Relaxed crystal structures

CaZn2 (P63/mmc), relaxed in r2SCAN:
{"group": "P6_3/mmc", "cell": {"a": 5.548, "c": 8.755}, "sites": [["Ca", "4f", "1/3", "2/3", 0.0576], ["Zn", "2a", 0, 0, 0], ["Zn", "6h", 0.8351, 0.6702, 0.25]]}

NbZn2 (P63/mmc), relaxed in r2SCAN:
{"group": "P6_3/mmc", "cell": {"a": 5.036, "c": 8.067}, "sites": [["Nb", "4f", "1/3", "2/3", 0.0691], ["Zn", "2a", 0, 0, 0], ["Zn", "6h", 0.8276, 0.6552, 0.25]]}

Nb2CuZn3 (P63/mmc), relaxed in r2SCAN:
{"group": "P6_3/mmc", "cell": {"a": 5.036, "c": 7.893}, "sites": [["Nb", "4f", "1/3", "2/3", 0.0681], ["Cu", "2a", 0, 0, 0], ["Zn", "6h", 0.8299, 0.6598, 0.25]]}

Ta2CuZn3 (P63/mmc), relaxed in r2SCAN:
{"group": "P6_3/mmc", "cell": {"a": 4.989, "c": 7.945}, "sites": [["Ta", "4f", "1/3", "2/3", 0.0662], ["Cu", "2a", 0, 0, 0], ["Zn", "6h", 0.8299, 0.6598, 0.25]]}

Zn2In (P63/mmc), relaxed in r2SCAN:
{"group": "P6_3/mmc", "cell": {"a": 4.97, "c": 10.569}, "sites": [["In", "4f", "1/3", "2/3", 0.081], ["Zn", "2a", 0, 0, 0], ["Zn", "6h", 0.8333, 0.6666, 0.25]]}

HfZn2 (P63/mmc), relaxed in PBEsol:
{"group": "P6_3/mmc", "cell": {"a": 5.15, "c": 8.231}, "sites": [["Hf", "4f", "1/3", "2/3", 0.0654], ["Zn", "2a", 0, 0, 0], ["Zn", "6h", 0.8278, 0.6556, 0.25]]}

Mg2Zn3Ga (P63/mmc), relaxed in r2SCAN:
{"group": "P6_3/mmc", "cell": {"a": 5.202, "c": 8.417}, "sites": [["Mg", "4f", "1/3", "2/3", 0.0666], ["Ga", "2a", 0, 0, 0], ["Zn", "6h", 0.8276, 0.6552, 0.25]]}

MoZn2 (P63/mmc), relaxed in PBEsol:
{"group": "P6_3/mmc", "cell": {"a": 4.863, "c": 7.892}, "sites": [["Mo", "4f", "1/3", "2/3", 0.0658], ["Zn", "2a", 0, 0, 0], ["Zn", "6h", 0.8286, 0.6572, 0.25]]}

Mo2Zn3Ga (P63/mmc), relaxed in r2SCAN:
{"group": "P6_3/mmc", "cell": {"a": 4.854, "c": 8.147}, "sites": [["Mo", "4f", "1/3", "2/3", 0.0604], ["Ga", "2a", 0, 0, 0], ["Zn", "6h", 0.8284, 0.6568, 0.25]]}

VZn2 (P63/mmc), relaxed in r2SCAN:
{"group": "P6_3/mmc", "cell": {"a": 4.964, "c": 7.909}, "sites": [["V", "4f", "1/3", "2/3", 0.0702], ["Zn", "2a", 0, 0, 0], ["Zn", "6h", 0.8276, 0.6552, 0.25]]}

MoZn2 (P63/mmc), relaxed in r2SCAN:
{"group": "P6_3/mmc", "cell": {"a": 4.891, "c": 7.933}, "sites": [["Mo", "4f", "1/3", "2/3", 0.066], ["Zn", "2a", 0, 0, 0], ["Zn", "6h", 0.8286, 0.6572, 0.25]]}
